Relaxed structures from a DFT study of the L12 Al3Sc(111) / about 10 Å of melt-quenched TiN / L12 Al3Sc(111) junction

They can include metastable forms and reference structures, such as a clean host or a free molecule. Learned potentials proposed many of the starting structures, and made any amorphous part.

One of the parted halves (36 Al and 12 Sc atoms), relaxed in r2SCAN with the first 24 atoms held:
48
Lattice="10.0101 0 0 -5.005 8.669 0 0 0 45" pbc="T T F"
Al 1.668 0 6.5
Sc 6.673 0 6.5
Al -0.834 1.445 6.5
Al 4.171 1.445 6.5
Sc 1.668 2.89 6.5
Al 6.673 2.89 6.5
Al -0.834 4.335 6.5
Al 4.171 4.335 6.5
Sc -3.337 5.779 6.5
Al 1.668 5.779 6.5
Al -0.834 7.224 6.5
Al 4.171 7.224 6.5
Sc 3.337 0 8.859
Al 8.342 0 8.859
Al 0.834 1.445 8.859
Al 5.839 1.445 8.859
Sc -1.668 2.89 8.859
Al 3.337 2.89 8.859
Al 0.834 4.335 8.859
Al 5.839 4.335 8.859
Al -1.668 5.779 8.859
Sc 3.337 5.779 8.859
Al -4.171 7.224 8.859
Al 0.834 7.224 8.859
Sc 0.002 0 11.214
Sc 5.007 2.89 11.214
Sc 0.002 5.779 11.214
Al 4.976 0 11.256
Al 2.52 1.417 11.26
Al 7.525 1.473 11.26
Al -0.029 2.89 11.256
Al -2.485 4.306 11.26
Al 2.52 4.362 11.26
Al 4.976 5.779 11.256
Al 2.52 7.196 11.26
Al -2.485 7.252 11.26
Sc 6.675 0 13.555
Sc 1.67 2.89 13.555
Sc -3.335 5.78 13.555
Al 1.701 0 13.697
Al 4.157 1.419 13.699
Al -0.848 1.471 13.698
Al 6.706 2.89 13.697
Al -0.848 4.308 13.699
Al 4.157 4.361 13.698
Al 1.701 5.78 13.697
Al 4.157 7.198 13.698
Al -0.848 7.25 13.698

One of the parted halves (54 Al, 39 N, 18 Sc and 39 Ti atoms), relaxed in r2SCAN with the first 24 atoms held:
150
Lattice="10.0101 0 0 -5.005 8.669 0 0 0 45" pbc="T T F"
Al 1.829 0.443 35.15
Al 6.834 0.443 35.15
Sc -0.674 1.888 35.15
Al 4.331 1.888 35.15
Al 1.829 3.333 35.15
Al 6.834 3.333 35.15
Al -0.674 4.778 35.15
Sc 4.331 4.778 35.15
Al -3.176 6.222 35.15
Al 1.829 6.222 35.15
Sc -0.674 7.667 35.15
Al 4.331 7.667 35.15
Al 0.16 0.443 37.509
Al 5.166 0.443 37.509
Sc 2.663 1.888 37.509
Al 7.668 1.888 37.509
Al 0.16 3.333 37.509
Al 5.166 3.333 37.509
Sc -2.342 4.778 37.509
Al 2.663 4.778 37.509
Al 0.16 6.222 37.509
Al 5.166 6.222 37.509
Al -2.342 7.667 37.509
Sc 2.663 7.667 37.509
Al 5.852 6.816 15.315
Al 0.867 1.048 15.739
Al 3.35 8.274 15.667
Al 5.711 3.873 15.815
Al -1.563 5.464 15.91
Al 3.245 2.556 15.982
Al 0.77 6.975 15.991
Al 5.735 1.084 16.059
Sc 8.339 2.514 16.127
Al 0.889 4.025 16.133
Sc 3.609 5.498 16.645
Sc -1.877 8.178 16.621
N 7.285 4.3 16.855
N 2.388 7.255 17.027
N 4.444 3.448 17.417
N -0.517 6.409 17.424
Ti 5.322 7.75 17.861
N 8.401 2.376 18.241
Ti 7.733 0.366 18.275
Ti 0.496 2.095 18.31
Ti 6.448 3.145 18.354
Ti 3.92 1.706 18.48
Ti -1.12 4.479 18.461
Ti 1.404 6.193 18.495
N -2.918 7.459 18.472
N 4.603 6.081 18.619
Ti 3.708 4.331 19.206
N 9.636 0.325 19.302
Ti -1.126 7.265 19.293
N 2.211 2.489 19.459
N 1.81 7.83 19.635
Ti 6.352 5.92 19.762
Ti 1.801 0.215 19.935
N 7.429 4.169 19.927
N -0.055 5.552 19.948
N 3.934 0.462 20.071
Ti 3.793 7.095 20.23
Ti 8.422 2.33 20.29
N 2.55 5.386 20.36
Ti 5.898 0.663 20.488
Ti 1.056 3.885 20.55
N -2.442 6.963 20.91
Ti 5.917 3.627 21.216
Ti 1.171 6.615 21.158
Ti 3.278 2.169 21.295
Ti -1.437 5.173 21.47
N 5.216 5.761 21.591
N 7.002 1.796 21.695
N -0.541 3.293 21.801
N 1.941 0.661 21.937
N 2.1 3.483 22.212
Ti -1.402 8.05 22.183
N 0.644 8.183 22.247
Ti -4.434 7.851 22.313
Ti 3.521 4.901 22.409
N 4.592 2.995 22.495
Ti 0.841 2.084 22.711
Ti 2.661 8.295 22.854
N 9.373 0.681 23.016
Ti 8.138 2.489 23.123
Ti 5.429 1.363 23.169
Ti 6.321 5.319 23.438
N -1.71 6.133 23.489
N 2.335 6.485 23.697
Ti 0.28 6.602 23.95
N 3.965 0.163 24.134
N -4.061 7.386 24.212
N 4.447 4.964 24.342
N 6.972 0.794 24.39
N 7.013 3.636 24.425
N 1.241 2.012 24.593
Ti 0.047 0.427 24.945
N 0.408 4.961 25.008
Ti 2.573 5.044 25.132
Ti -2.282 7.616 25.117
Ti 2.982 1.682 25.273
Ti -1.669 4.953 25.315
Ti 5.236 3.545 25.507
Ti 2.564 7.801 25.544
Ti 5.293 0.476 25.675
Ti 0.306 3.233 25.732
Ti 5.111 6.299 25.694
Ti 7.665 2.046 25.771
N 3.38 3.266 26.584
N 3.175 6.208 26.653
N 3.476 0.402 26.753
N 8.482 0.45 26.785
N -1.417 3.5 26.883
N 5.983 4.83 26.868
N 6.017 2.008 27.031
Al 1.792 0.33 27.731
Al 4.248 1.881 27.869
Al -3.175 6.211 27.917
Al 4.26 7.731 27.932
Al 6.827 0.437 28.019
Al 1.888 3.258 27.986
Al 6.878 3.502 27.965
Al 1.769 6.26 28.024
Sc -0.574 1.874 28.147
Al -0.564 4.742 28.116
Sc 4.186 4.827 28.052
Sc -0.721 7.559 28.055
Al 0.179 0.409 30.411
Al 5.153 0.445 30.353
Sc 2.684 1.874 30.366
Al 7.657 1.895 30.386
Al 5.165 3.338 30.361
Sc -2.333 4.777 30.422
Al 2.627 4.776 30.411
Al 5.16 6.21 30.407
Al -2.366 7.661 30.374
Sc 2.668 7.676 30.414
Al 0.172 3.316 30.468
Al 0.154 6.258 30.479
Sc 5.997 1.888 32.73
Sc -4.007 7.666 32.749
Al 3.504 0.437 32.768
Al 8.505 0.445 32.783
Al 1.011 1.882 32.796
Al -1.506 3.329 32.793
Al 3.502 3.336 32.775
Sc 0.996 4.779 32.778
Al 5.993 4.775 32.78
Al -1.509 6.223 32.795
Al 3.501 6.219 32.791
Al 0.998 7.675 32.79
